Relaxed surfaces of Sr3GeO5 (Pa-3)

Miller indices refer to the conventional cell with roughly a = 10.3 Å. A slab's termination, or an adsorbate's site, needn't be the most stable one. Unless it was free, the lattice is the bulk crystal's, which may come from another functional.

A (110) slab (16 Ge, 80 O and 48 Sr atoms), relaxed in PBEsol with the first 60 atoms held:
144
Lattice="10.288 0 0 0 14.5494 0 0 0 30.0705" pbc="T T F"
O 7.455 9.563 11.917
O 8.577 3.637 11.999
O 2.608 12.421 12.077
Ge 2.714 10.912 13.016
O 9.589 11.072 13.007
O 5.843 3.847 13.057
Sr 2.593 7.237 13.087
O 0 0 13.217
O 5.144 0 13.217
O 3.433 2.42 13.217
Ge 2.43 3.838 13.217
O 0 7.275 13.217
O 5.144 7.275 13.217
Ge 7.858 10.712 13.217
O 6.855 12.13 13.217
Sr 7.695 14.42 13.178
Sr 2.593 0.13 13.255
Sr 7.695 7.313 13.346
O 0.699 3.478 13.426
Ge 7.574 3.637 13.417
O 4.445 10.702 13.376
O 7.68 2.128 14.356
O 1.711 10.912 14.434
O 2.833 4.987 14.516
O 7.977 4.936 14.566
O 7.752 9.772 14.726
Sr 5.079 1.888 14.937
Sr 0.065 9.192 14.966
Sr 0.119 12.67 15.004
Sr 5.263 12.7 14.975
Sr 10.223 1.75 15.134
Sr 0.119 5.487 15.096
Sr 5.263 5.517 15.066
Sr 5.209 8.995 15.104
O 2.608 8.414 15.345
O 2.833 13.25 15.504
O 6.855 7.275 15.636
O 7.977 13.2 15.555
O 2.536 1.509 15.714
O 5.843 0.159 16.644
Ge 2.43 0 16.654
O 9.589 7.485 16.694
Sr 2.551 10.874 16.724
Sr 7.737 3.508 16.816
O 8.577 1.217 16.854
O 0 3.637 16.854
O 5.144 3.637 16.854
Sr 2.551 3.767 16.892
O 1.711 6.057 16.854
Ge 2.714 7.475 16.854
O 0 10.912 16.854
O 5.144 10.912 16.854
Ge 7.574 14.349 16.854
Sr 7.737 10.95 16.984
O 0.699 14.34 17.013
O 4.445 7.115 17.064
Ge 7.858 7.275 17.054
O 7.752 5.766 17.994
O 3.433 0 18.071
O 2.311 8.624 18.153
Sr 5.158 1.437 7.99
Sr 10.24 5.43 8.016
Sr 5.127 5.561 8.029
Sr 0.044 9.19 8.03
O 2.788 1.412 8.143
O 2.634 5.748 8.247
O 7.792 5.596 8.29
O 2.395 8.758 8.294
O 7.412 1.143 8.397
O 8.177 8.495 8.687
Ge 2.329 7.252 9.217
O 5.153 3.607 9.346
O 2.082 13.191 9.28
Ge 7.578 7.008 9.421
Ge 2.762 0.222 9.476
Sr 2.407 3.397 9.51
O 0.011 3.853 9.577
O 0.546 7.167 9.55
Sr 2.736 10.912 9.603
Sr 7.823 3.327 9.665
O 5.819 7.052 9.655
Sr 7.428 10.738 9.652
O 10.226 10.674 9.673
O 4.545 0.093 9.811
Ge 7.958 0.157 9.766
O 9.696 0.166 9.907
O 5.075 10.823 9.973
O 7.422 13.066 10.13
O 3.272 7.215 10.677
O 2.248 1.207 10.893
O 8.235 6.635 11.002
Sr 0.241 12.764 10.976
O 7.426 1.228 11.131
Sr 4.947 5.502 11.414
Sr 4.97 8.962 11.366
Sr 10.095 9.023 11.415
Sr 5.178 12.751 11.371
Sr 5.049 1.807 11.517
Sr 10.205 1.8 11.532
Sr 10.234 5.358 11.536
O 2.567 4.72 11.68
O 2.282 9.576 11.903
O 7.426 8.611 18.167
O 7.711 13.467 18.391
Sr 5.061 1.837 18.539
Sr 5.09 12.829 18.535
Sr 10.193 1.831 18.553
Sr 0.034 5.436 18.699
Sr 4.951 9.164 18.655
Sr 10.114 9.225 18.704
Sr 10.091 12.685 18.657
O 2.282 2.409 18.939
Sr 5.385 5.423 19.094
O 3.091 11.552 19.068
O 7.392 2.43 19.177
O 8.416 10.972 19.393
O 2.278 5.121 19.94
O 10.219 7.364 20.098
O 4.552 3.472 20.164
Ge 2.814 3.481 20.305
O 9.689 3.544 20.26
Sr 2.679 0.31 20.406
Sr 2.284 7.449 20.419
O 5.082 7.513 20.397
O 0.675 11.135 20.415
Sr 7.88 7.275 20.468
O 5.69 11.02 20.52
O 5.155 14.334 20.493
Sr 7.551 0.241 20.561
Ge 7.906 3.416 20.595
Ge 2.434 11.178 20.65
O 0.009 0.031 20.725
O 7.226 4.995 20.79
Ge 7.473 10.934 20.853
O 3.033 9.692 21.383
O 2.268 2.494 21.674
O 7.539 9.429 21.776
O 7.778 12.439 21.824
O 2.648 12.59 21.781
O 7.932 2.226 21.927
Sr 5.188 8.997 22.04
Sr 10.271 12.626 22.042
Sr 0.014 2.2 22.081
Sr 5.096 12.757 22.054

A (111) slab (16 Ge, 80 O and 48 Sr atoms), relaxed in PBEsol with the first 54 atoms held:
144
Lattice="14.5494 0 0 7.2747 12.6002 0 0 0 27.2796" pbc="T T F"
Sr 3.767 0.039 12.136
Sr 12.632 3.243 12.136
Ge 17.987 6.184 12.073
Sr 14.588 6.392 12.061
Ge 10.912 6.531 12.073
Sr 5.425 9.318 12.136
Sr 12.791 9.371 12.061
Sr 16.269 9.437 12.061
Ge 14.75 12.485 12.073
Sr 5.525 3.04 12.198
Sr 9.154 3.265 12.198
Sr 7.145 6.295 12.198
Sr 16.337 3.212 12.273
Sr 9.162 9.446 12.273
Sr 18.149 12.542 12.273
Ge 0 0 12.4
O 6.057 0.703 12.652
O 10.912 4.894 12.652
O 4.855 7.003 12.652
O 14.34 1.621 13.106
O 20.525 11.608 13.106
O 8.784 11.971 13.106
O 16.837 5.763 13.366
O 11.122 7.737 13.366
O 15.689 11.7 13.366
O 3.637 2.1 13.64
O 10.912 2.1 13.64
O 7.275 8.4 13.64
O 14.549 8.4 13.64
O 13.41 5.1 13.913
O 17.977 9.063 13.913
O 12.262 11.037 13.913
O 7.485 2.579 14.174
O 5.766 4.829 14.174
O 8.574 5.192 14.174
O 15.767 3.497 14.628
O 9.695 9.797 14.628
O 18.187 11.906 14.628
Ge 7.275 4.2 14.88
Sr 5.487 0.988 15.007
Sr 10.95 4.258 15.007
Sr 5.387 7.354 15.007
Sr 12.67 0.935 15.081
Sr 9.192 0.957 15.144
Sr 1.75 1.16 15.081
Sr 3.508 4.161 15.144
Sr 9.124 7.482 15.144
Sr 7.404 10.505 15.081
Ge 14.349 4.316 15.206
Sr 12.829 7.363 15.218
Sr 16.308 7.429 15.218
Ge 18.187 10.269 15.206
Sr 14.511 10.408 15.218
Ge 11.112 10.616 15.206
O 14.57 0.06 8.015
O 7.299 0.113 8.229
O 5.769 9.267 8.334
O 3.665 0.332 8.431
O 10.646 0.703 8.419
O 12.512 3.114 8.439
O 3.226 3.447 8.419
O 14.778 6.632 8.421
O 8.641 7.956 8.4
O 12.992 8.971 8.461
O 15.998 9.266 8.454
Sr 12.835 11.468 8.814
Ge 14.578 8.334 8.941
Sr 20.017 11.716 8.926
Sr 12.952 5.305 9.041
Ge 7.073 8.388 9.126
Sr 18.155 8.6 9.122
Sr 16.324 11.602 9.057
Ge 3.644 1.902 9.197
Sr 14.527 1.94 9.242
Sr 7.703 2.035 9.231
Ge 11.183 2.192 9.162
Sr 8.968 11.689 9.163
Sr 16.411 5.185 9.308
Sr 8.683 5.6 9.345
Sr 10.832 8.459 9.32
Sr 5.252 4.65 9.36
O 9.887 3.41 9.523
O 6.412 6.758 9.589
O 5.276 2.265 9.863
O 2.46 1.62 10.526
O 14.628 4.318 10.641
O 7.391 9.331 10.599
O 11.946 1.569 10.664
O 14.561 8.32 10.716
O 10.855 10.354 10.705
O 18.165 10.409 10.691
O 21.772 12.525 10.672
O 7.254 4.248 10.792
O 12.134 6.769 10.806
O 17.166 7.1 10.795
O 14.327 11.162 10.97
O 8.636 0.964 11.245
O 3.757 4.636 11.239
O 9.407 6.95 11.212
O 19.7 9.822 16.04
O 10.719 12.146 16.05
O 13.204 3.25 16.067
O 12.01 9.574 16.322
O 16.847 9.972 16.324
O 7.22 0.054 16.525
O 14.546 0.113 16.491
O 14.805 5.434 16.508
O 7.236 7.094 16.542
O 4.679 2.706 16.587
O 9.902 2.785 16.591
O 11.008 6.152 16.574
O 3.631 6.263 16.588
O 14.549 8.299 16.552
O 7.296 4.172 16.673
O 11.973 1.007 17.703
O 7.741 9.793 17.654
Sr 14.177 1.989 17.845
O 2.111 1.964 17.87
Sr 7.095 1.99 17.869
Sr 9.278 5.092 17.871
Sr 5.544 5.467 17.858
Sr 12.74 5.325 17.997
Ge 7.411 8.078 18.048
Sr 20.189 11.229 18.031
Ge 10.65 2.152 18.097
Sr 9.274 11.836 18.053
Ge 3.848 2.409 18.152
Sr 16.576 5.365 18.198
Sr 12.683 11.484 18.231
Ge 14.562 8.355 18.327
Sr 18.165 8.539 18.261
Sr 16.388 11.53 18.429
Sr 10.949 8.47 18.486
O 9.254 1.381 18.845
O 11.28 3.648 18.82
O 8.825 7.283 18.761
O 16.044 7.509 18.834
O 5.854 7.728 18.794
O 14.532 10.052 18.788
O 4.923 1.214 18.851
O 3.871 4.023 18.892
O 13.125 7.446 18.852
O 18.335 10.617 19.045
O 10.783 10.612 19.063

A (210) slab (24 Ge, 120 O and 72 Sr atoms), relaxed in PBEsol with the first 92 atoms held:
216
Lattice="10.288 0 0 0 23.0047 0 0 0 29.3572" pbc="T T F"
Sr 5.079 1.266 12.344
O 7.68 1.892 12.299
Sr 7.737 6.791 12.301
Sr 0.065 12.768 12.344
O 7.752 13.395 12.299
Sr 7.695 18.293 12.301
Sr 10.223 1.035 12.412
O 3.433 3.066 12.383
O 0 6.901 12.378
O 5.144 6.901 12.378
O 6.855 10.737 12.373
Sr 5.209 12.537 12.412
O 1.711 14.568 12.383
O 0 18.404 12.378
O 5.144 18.404 12.378
O 8.577 22.239 12.373
O 2.536 0.408 12.457
Sr 2.551 7.012 12.455
O 2.608 11.91 12.457
Sr 2.593 18.515 12.455
O 1.711 9.197 13.143
O 3.433 20.699 13.143
O 9.589 10.602 13.443
O 5.843 22.104 13.443
Sr 5.025 4.553 13.48
Sr 10.169 4.591 13.461
Sr 0.119 16.056 13.48
Sr 5.263 16.093 13.461
Ge 2.714 10.542 13.592
Ge 2.43 22.044 13.592
O 4.445 10.134 13.677
Ge 7.858 10.289 13.718
O 0.699 21.637 13.677
Ge 7.574 21.791 13.718
O 2.311 4.945 14.138
O 7.752 8.56 14.132
O 2.833 16.448 14.138
O 7.68 20.062 14.132
O 7.455 4.882 14.17
O 7.977 16.384 14.17
Sr 2.593 2.305 14.544
Sr 2.551 13.808 14.544
Sr 0.065 8.148 14.607
Sr 5.079 19.651 14.607
O 0 2.3 14.679
O 5.144 2.3 14.679
O 0 13.803 14.679
O 5.144 13.803 14.679
Sr 7.695 2.296 14.814
Sr 5.209 7.955 14.75
Sr 7.737 13.798 14.814
Sr 10.223 19.457 14.75
O 2.608 7.543 15.225
O 2.311 11.222 15.188
O 7.455 11.158 15.219
O 2.536 19.045 15.225
O 2.833 22.724 15.188
O 7.977 22.66 15.219
Ge 2.714 5.814 15.639
Ge 2.43 17.317 15.639
O 9.589 5.969 15.68
O 5.843 17.471 15.68
Ge 7.858 5.561 15.766
Ge 7.574 17.064 15.766
Sr 0.119 0.01 15.896
Sr 5.263 0.048 15.877
O 4.445 5.502 15.914
Sr 5.025 11.513 15.896
Sr 10.169 11.55 15.877
O 0.699 17.004 15.914
O 6.855 6.906 16.214
O 8.577 18.408 16.214
Sr 0.065 3.566 16.945
O 7.752 4.193 16.9
Sr 7.695 9.091 16.902
Sr 5.079 15.069 16.945
O 7.68 15.695 16.9
Sr 7.737 20.593 16.902
O 6.855 1.535 16.974
Sr 5.209 3.335 17.013
O 1.711 5.366 16.984
O 0 9.202 16.979
O 5.144 9.202 16.979
O 8.577 13.038 16.974
Sr 10.223 14.838 17.013
O 3.433 16.869 16.984
O 0 20.704 16.979
O 5.144 20.704 16.979
O 2.608 2.709 17.058
Sr 2.593 9.313 17.056
O 2.536 14.211 17.058
Sr 2.551 20.815 17.056
Sr 7.735 4.585 7.862
Sr 2.507 4.712 7.926
Sr 10.267 10.007 7.862
Sr 5.155 21.499 7.899
O 5.272 4.381 8.016
O 2.356 9.937 8.048
O 2.775 21.424 8.049
O 0.084 4.385 8.085
O 8.02 9.649 8.203
O 3.04 6.934 8.271
O 2.087 18.397 8.292
O 7.395 21.106 8.253
O 8.041 6.611 8.857
Ge 2.376 8.395 8.926
Ge 2.735 19.862 8.905
O 7.152 18.078 8.973
Ge 7.476 8.26 9.142
Sr 10.213 13.805 9.086
Sr 10.281 2.336 9.206
Sr 5.145 2.392 9.153
O 0.59 8.16 9.173
Sr 5.178 13.836 9.216
O 4.52 19.671 9.228
Ge 7.851 19.657 9.179
O 5.741 8.193 9.289
O 9.595 19.538 9.322
O 2.66 2.52 9.522
O 7.775 2.532 9.453
O 7.61 13.817 9.496
O 2.34 13.949 9.575
Sr 4.91 6.038 9.749
Sr 0.461 17.617 9.794
O 10.244 11.595 9.857
O 5.175 0.01 9.953
Sr 10.22 5.918 9.954
Sr 2.725 11.402 9.966
Sr 5.129 17.493 10.033
Sr 2.38 22.829 9.972
Sr 7.606 11.298 10.123
O 5.127 11.782 10.118
Sr 7.806 22.741 10.112
O 0.005 0.168 10.19
O 2.564 5.176 10.507
O 2.892 8.818 10.59
O 2.172 20.277 10.575
O 2.635 16.71 10.707
O 8.022 8.72 10.802
O 7.416 20.257 10.853
Ge 2.396 3.485 11.045
Ge 2.712 14.985 11.022
O 9.629 15.098 10.963
Ge 7.519 3.225 11.126
Ge 7.885 14.695 11.07
O 5.794 3.637 11.158
O 8.516 4.645 11.323
O 4.439 14.649 11.329
Sr 10.147 20.702 11.323
O 0.692 3.223 11.444
Sr 0.084 9.216 11.353
Sr 5.227 9.193 11.364
O 6.857 16.067 11.351
Sr 5.068 20.772 11.356
O 5.836 12.88 17.913
O 1.713 0.036 18.006
O 9.583 1.454 18.028
Sr 0.083 6.91 17.993
Sr 5.228 6.888 18.004
O 3.372 11.459 18.035
Sr 10.212 18.336 18.001
Sr 5.003 18.406 18.034
O 0.65 12.467 18.2
Ge 2.375 12.879 18.231
Ge 7.856 1.118 18.336
Ge 2.741 1.409 18.287
Ge 7.54 12.618 18.312
O 4.485 1.006 18.394
O 2.272 18.851 18.504
O 2.878 7.383 18.555
O 7.779 22.397 18.65
O 8.036 7.285 18.767
O 7.316 18.831 18.782
O 7.708 10.927 18.851
O 10.271 4.321 19.239
Sr 2.462 4.806 19.235
O 5.149 15.936 19.167
Sr 2.662 16.367 19.245
Sr 10.273 21.615 19.324
Sr 7.869 4.701 19.391
Sr 5.076 10.185 19.403
O 0.031 16.093 19.405
Sr 7.524 16.279 19.385
O 5.1 4.508 19.5
Sr 10.054 10.066 19.609
Sr 5.605 21.491 19.563
O 7.484 2.154 19.782
O 7.804 13.583 19.835
O 2.466 2.287 19.861
O 2.631 13.571 19.905
O 4.451 19.57 20.035
Sr 0.034 2.268 20.141
O 0.597 7.91 20.068
O 9.664 19.437 20.129
Ge 2.332 7.843 20.215
O 5.734 7.943 20.184
Sr 0.001 13.711 20.204
Sr 5.137 13.767 20.151
Ge 2.707 19.45 20.179
Sr 5.069 2.298 20.272
Ge 7.52 7.708 20.431
O 2.008 21.03 20.384
O 2.897 9.492 20.5
Ge 7.879 19.246 20.452
O 8.184 9.169 21.086
O 2.251 18.002 21.104
O 7.231 20.71 21.066
O 2.876 6.455 21.154
O 7.5 6.166 21.309
O 0.128 11.723 21.341
O 5.228 11.718 21.273
O 7.919 17.683 21.308
Sr 7.651 11.391 21.431
Sr 5.123 6.097 21.496
Sr 2.591 11.519 21.495
Sr 0.011 17.609 21.459

A (201) slab (24 Ge, 120 O and 72 Sr atoms), relaxed in PBEsol with the first 126 atoms held:
216
Lattice="10.288 0 0 0 23.0047 0 0 0 31.5128" pbc="T T F"
O 2.311 5.142 11.961
O 7.455 5.11 12.025
Sr 2.593 11.425 12.195
O 0 0 12.306
O 5.144 0 12.306
Sr 2.551 0.135 12.301
Sr 10.169 5.818 12.316
O 8.577 7.667 12.301
O 0 11.502 12.306
O 5.144 11.502 12.306
O 1.711 15.338 12.31
Sr 0.119 17.186 12.295
Sr 5.263 17.205 12.258
Sr 7.737 22.87 12.31
Sr 5.025 5.8 12.353
Sr 7.695 11.58 12.417
O 2.833 17.895 12.586
O 7.752 2.38 12.714
O 7.977 17.863 12.65
O 7.752 14.349 12.947
O 8.577 20.709 13.071
O 5.843 8.2 13.238
O 5.843 19.639 13.206
Sr 0.065 2.335 13.34
Ge 2.43 19.491 13.266
Ge 2.43 8.242 13.393
Sr 0.065 13.875 13.359
Ge 7.574 19.364 13.519
Sr 5.209 2.266 13.571
Ge 7.574 8.115 13.646
Sr 5.209 13.731 13.553
O 0.699 7.967 13.705
O 0.699 19.405 13.674
O 3.433 6.897 13.841
O 2.608 13.257 13.964
O 2.608 2.221 14.198
O 2.833 9.743 14.262
O 7.977 9.711 14.325
Sr 2.551 16.026 14.495
Sr 7.695 4.466 14.611
O 0 4.601 14.606
O 5.144 4.601 14.606
Sr 2.593 4.736 14.601
Sr 5.263 10.419 14.616
O 6.855 12.268 14.601
O 0 16.103 14.606
O 5.144 16.103 14.606
O 3.433 19.939 14.611
Sr 5.025 21.787 14.596
Sr 10.169 21.806 14.559
Sr 0.119 10.401 14.654
Sr 7.737 16.18 14.717
O 2.311 22.496 14.887
O 7.68 6.98 15.014
O 7.455 22.464 14.951
O 7.68 18.95 15.248
O 6.855 2.305 15.371
O 9.589 1.235 15.507
O 9.589 12.801 15.539
Ge 2.714 1.087 15.566
Sr 5.079 6.936 15.641
Ge 2.714 12.843 15.693
Sr 5.079 18.476 15.66
Ge 7.858 0.96 15.82
Sr 10.223 6.867 15.872
Ge 7.858 12.716 15.946
Sr 10.223 18.332 15.853
O 4.445 1.002 15.974
O 4.445 12.568 16.006
O 1.711 11.498 16.141
O 2.536 17.858 16.265
O 2.536 6.822 16.498
O 2.311 14.344 16.562
O 7.455 14.312 16.626
Sr 2.593 20.627 16.796
O 1.711 1.535 16.911
Sr 0.119 3.383 16.896
Sr 5.263 3.402 16.859
Sr 7.737 9.067 16.911
O 0 9.202 16.907
O 5.144 9.202 16.907
Sr 2.551 9.337 16.902
Sr 10.169 15.02 16.917
O 8.577 16.869 16.902
O 0 20.704 16.907
O 5.144 20.704 16.907
Sr 5.025 15.002 16.954
Sr 7.695 20.781 17.018
O 2.833 4.092 17.187
O 7.977 4.06 17.251
O 7.752 11.581 17.315
O 7.752 0.546 17.548
O 8.577 6.906 17.672
O 5.843 5.836 17.807
O 5.843 17.402 17.839
Ge 2.43 5.688 17.867
Sr 0.065 11.537 17.941
Sr 0.065 0.072 17.96
Ge 2.43 17.443 17.994
Ge 7.574 5.561 18.12
Sr 5.209 11.468 18.172
Ge 7.574 17.317 18.247
Sr 5.209 22.933 18.154
O 0.699 5.603 18.274
O 0.699 17.169 18.306
O 3.433 16.099 18.442
O 2.608 22.458 18.565
O 2.608 11.423 18.799
O 2.833 18.945 18.863
O 7.977 18.913 18.926
Sr 2.551 2.223 19.096
O 0 2.3 19.207
O 5.144 2.3 19.207
O 3.433 6.136 19.212
Sr 5.025 7.984 19.197
Sr 10.169 8.003 19.159
Sr 7.695 13.668 19.212
O 0 13.803 19.207
O 5.144 13.803 19.207
Sr 2.593 13.938 19.202
Sr 5.263 19.621 19.217
O 6.855 21.469 19.202
Sr 7.737 2.378 19.318
Sr 0.119 19.602 19.255
O 2.311 8.693 19.488
O 7.455 8.661 19.552
O 7.631 8.475 8.371
O 9.446 22.088 8.832
O 6.038 22.221 8.859
O 5.98 10.771 9.046
Sr 5.181 4.781 9.081
Ge 7.606 10.029 9.139
O 9.156 10.899 9.112
Sr 5.032 16.229 9.19
O 2.873 4.382 9.301
Ge 7.754 22.128 9.304
O 2.719 16.034 9.629
O 6.986 3.402 9.819
Sr 10.12 1.405 9.952
Sr 2.341 6.764 10.004
Sr 7.97 6.938 10.05
Sr 10.101 12.784 9.971
Sr 5.599 1.379 10.078
Sr 5.211 12.608 10.115
O 4.956 18.347 10.081
O 7.836 0.719 10.173
O 4.996 6.752 10.163
Sr 8.011 18.334 10.166
Sr 2.415 18.36 10.156
O 0.089 7.037 10.266
O 2.41 13.161 10.44
O 7.492 13.244 10.414
O 0.05 18.586 10.379
O 6.985 16.123 10.503
O 7.652 20.747 10.485
Ge 2.778 3.709 10.937
O 7.58 9.624 10.925
Sr 5.211 20.679 10.913
Sr 5.23 9.086 10.969
Ge 2.709 14.845 10.958
O 9.629 15.003 11.032
O 1.964 2.131 11.052
O 9.656 3.48 11.134
Sr 10.046 9.209 11.166
Ge 7.901 14.768 11.21
Sr 10.155 20.799 11.151
O 4.508 3.387 11.336
Ge 7.895 3.541 11.339
O 4.49 14.887 11.341
O 2.604 8.79 11.651
O 2.596 20.597 11.804
O 7.74 16.211 19.709
O 7.748 5.013 19.861
Ge 2.751 10.262 20.173
O 9.652 10.415 20.177
O 9.634 21.921 20.172
Sr 4.902 4.593 20.347
Ge 2.757 22.039 20.303
O 4.512 10.323 20.379
Sr 5.011 16.009 20.362
Sr 0.086 4.716 20.544
O 7.108 11.672 20.461
O 4.485 21.805 20.48
O 2.436 4.179 20.587
Ge 7.922 10.094 20.575
Sr 0.067 16.129 20.6
Ge 7.853 21.963 20.555
O 2.508 16.061 21.027
O 1.841 20.684 21.01
O 2.348 0.559 21.099
O 7.554 0.642 21.072
O 5.194 18.222 21.134
O 5.233 6.766 21.247
O 10.14 7.051 21.35
O 2.692 13.084 21.34
Sr 2.867 18.474 21.347
Sr 0.067 1.194 21.398
Sr 0.455 12.424 21.434
Sr 7.559 18.448 21.357
O 10.1 18.46 21.432
Sr 4.957 1.018 21.542
Sr 2.826 6.865 21.463
Sr 7.485 7.039 21.508
Sr 4.976 12.398 21.561
O 1.842 10.401 21.693
O 7.863 20.773 21.883
O 8.017 9.42 22.212
Ge 2.61 14.679 22.209
Sr 10.176 20.578 22.323
O 4.012 2.904 22.401
Ge 2.462 3.773 22.374
Sr 0.037 9.022 22.432
O 0.836 3.032 22.467
O 0.894 14.586 22.654
O 4.302 14.72 22.681
O 2.487 5.328 23.142

A (110) slab (16 Ge, 80 O and 48 Sr atoms), relaxed in PBEsol with the first 58 atoms held:
144
Lattice="10.288 0 0 0 14.5494 0 0 0 30.0113" pbc="T T F"
O 8.577 3.637 11.97
O 2.608 12.421 12.047
O 5.843 3.847 13.028
Ge 2.714 10.912 12.987
O 9.589 11.072 12.977
Sr 2.593 7.237 13.057
Sr 7.695 14.42 13.149
O 0 0 13.187
O 5.144 0 13.187
Sr 2.593 0.13 13.225
O 3.433 2.42 13.187
Ge 2.43 3.838 13.187
O 0 7.275 13.187
O 5.144 7.275 13.187
Ge 7.858 10.712 13.187
O 6.855 12.13 13.187
Sr 7.695 7.313 13.317
O 4.445 10.702 13.346
O 0.699 3.478 13.397
Ge 7.574 3.637 13.387
O 7.68 2.128 14.327
O 1.711 10.912 14.404
O 7.977 4.936 14.537
O 2.833 4.987 14.486
O 7.752 9.772 14.696
Sr 5.079 1.888 14.907
Sr 0.065 9.192 14.937
Sr 5.263 12.7 14.945
Sr 5.263 5.517 15.037
Sr 0.119 12.67 14.975
Sr 10.223 1.75 15.104
Sr 0.119 5.487 15.066
Sr 5.209 8.995 15.075
O 2.608 8.414 15.315
O 7.977 13.2 15.525
O 2.833 13.25 15.475
O 6.855 7.275 15.607
O 2.536 1.509 15.685
Ge 2.43 0 16.624
O 5.843 0.159 16.614
O 9.589 7.485 16.665
Sr 2.551 10.874 16.695
O 8.577 1.217 16.824
Sr 7.737 3.508 16.786
O 0 3.637 16.824
O 5.144 3.637 16.824
O 1.711 6.057 16.824
Ge 2.714 7.475 16.824
O 0 10.912 16.824
O 5.144 10.912 16.824
Ge 7.574 14.349 16.824
Sr 2.551 3.767 16.862
O 4.445 7.115 17.034
Ge 7.858 7.275 17.025
Sr 7.737 10.95 16.954
O 0.699 14.34 16.984
O 3.433 0 18.042
O 7.752 5.766 17.964
Sr 0.094 5.404 7.968
Sr 0.013 9.176 8.005
Sr 10.269 13.325 7.958
O 7.76 14.125 7.981
O 3.16 1.428 8.064
Sr 5.602 1.376 8.257
O 2.447 5.812 8.293
O 8.137 5.927 8.273
O 2.324 8.882 8.393
O 2.101 13.327 8.988
O 8.352 8.725 9.144
O 10.12 11.238 9.1
Ge 2.32 7.307 9.231
Sr 2.721 3.557 9.318
Ge 2.952 0.27 9.395
Ge 7.608 7.135 9.468
O 5.206 3.443 9.646
O 0.062 3.794 9.564
O 0.53 7.256 9.626
Sr 7.431 10.92 9.637
Sr 2.797 10.994 9.56
O 5.898 7.287 9.706
Ge 8.04 14.474 9.681
Sr 7.692 3.933 9.774
O 9.817 0.044 9.853
O 4.648 14.506 9.872
O 5.097 10.918 9.953
O 7.319 1.456 10.183
O 3.255 7.291 10.7
O 2.33 1.199 10.787
O 7.668 13.172 10.818
O 8.14 6.395 11.022
Sr 4.952 5.567 11.126
Sr 0.028 1.95 11.271
Sr 5.035 8.944 11.27
Sr 10.031 8.931 11.335
Sr 0.187 12.755 11.34
Sr 5.056 1.889 11.501
Sr 0.02 5.368 11.473
Sr 5.163 12.715 11.488
O 2.567 4.723 11.652
O 2.168 9.674 11.819
O 7.537 9.566 11.854
O 7.312 8.513 18.192
O 2.393 8.621 18.158
O 7.711 13.464 18.359
Sr 10.2 1.748 18.51
Sr 0.019 5.472 18.523
Sr 5.164 12.819 18.538
Sr 5.172 1.688 18.74
Sr 5.331 5.432 18.671
Sr 10.179 9.243 18.741
Sr 4.887 9.256 18.676
Sr 10.096 12.62 18.885
O 2.996 11.792 18.989
O 7.474 2.438 19.225
O 2.524 5.014 19.193
O 8.399 10.895 19.311
O 2.175 2.182 19.828
O 9.792 3.681 20.139
O 10.241 7.269 20.058
O 4.673 3.593 20.158
Sr 2.548 14.253 20.238
Ge 2.896 3.713 20.331
O 0.754 10.9 20.305
O 0.062 0.195 20.365
Sr 2.287 7.266 20.374
O 5.674 10.931 20.386
O 5.206 14.392 20.448
Sr 7.941 7.192 20.451
Ge 2.464 11.052 20.543
Ge 8.096 3.367 20.616
Sr 7.865 0.08 20.693
Ge 7.464 10.879 20.78
O 4.976 6.949 20.911
O 3.208 9.462 20.867
O 7.245 4.86 21.023
O 7.468 9.305 21.618
O 2.993 12.26 21.739
O 7.591 12.374 21.719
Sr 0.458 2.262 21.755
O 8.304 2.209 21.947
O 2.616 4.062 22.03
Sr 5.157 9.01 22.007
Sr 5.238 12.783 22.043
Sr 5.125 4.862 22.053

A (100) slab (8 Ge, 40 O and 24 Sr atoms), relaxed in PBEsol with the first 34 atoms held:
72
Lattice="10.288 0 0 0 10.288 0 0 0 24.676" pbc="T T F"
O 5.843 2.608 10.71
O 9.589 7.752 10.71
Ge 2.43 2.714 10.83
Ge 2.714 7.858 10.83
O 2.833 4.445 10.935
O 2.311 9.589 10.935
Sr 5.025 0.065 10.992
Sr 10.169 0.065 10.95
O 7.977 4.445 11.007
Sr 0.119 5.209 10.992
Sr 5.263 5.209 10.95
O 7.455 9.589 11.007
Ge 7.574 2.714 11.113
Ge 7.858 7.858 11.113
O 0.699 2.608 11.232
O 4.445 7.752 11.232
O 3.433 1.711 11.832
O 1.711 6.855 11.832
O 7.68 2.311 12.844
O 7.752 7.455 12.844
Sr 5.079 2.551 13.424
Sr 0.065 7.695 13.424
O 0 0 13.543
O 5.144 0 13.543
Sr 2.593 0.119 13.478
O 0 5.144 13.543
O 5.144 5.144 13.543
Sr 2.551 5.263 13.478
Sr 7.737 5.025 13.608
Sr 7.695 10.169 13.608
Sr 10.223 2.593 13.662
Sr 5.209 7.737 13.662
O 2.536 2.833 14.242
O 2.608 7.977 14.242
O 7.647 2.833 7.82
O 7.785 7.977 7.82
Sr 5.364 2.634 8.328
Sr 10.068 7.778 8.328
Sr 7.694 0.082 8.414
Sr 7.738 5.226 8.414
Sr 9.968 2.59 8.517
O 5.047 5.12 8.477
Sr 5.464 7.734 8.517
O 0.097 10.264 8.477
O 0.06 5.13 8.557
Sr 2.609 5.104 8.579
Sr 2.535 10.248 8.579
O 5.084 10.274 8.557
O 2.574 2.408 9.037
O 2.57 7.552 9.037
O 8.571 1.642 10.19
O 6.861 6.786 10.19
O 8.601 3.677 15.423
O 6.831 8.821 15.423
Ge 7.664 2.326 15.822
O 5.962 2.426 15.773
Ge 7.768 7.47 15.822
O 9.47 7.57 15.773
O 2.704 0.607 15.874
O 2.44 5.751 15.874
O 8.341 0.783 15.974
Ge 2.428 2.39 15.985
O 7.091 5.927 15.974
Ge 2.716 7.534 15.985
O 0.682 2.556 16.245
Sr 0.2 5.04 16.196
O 4.462 7.7 16.245
Sr 4.944 10.184 16.196
Sr 4.765 5.018 16.263
Sr 0.379 10.162 16.263
O 3.544 3.155 17.041
O 1.6 8.299 17.041
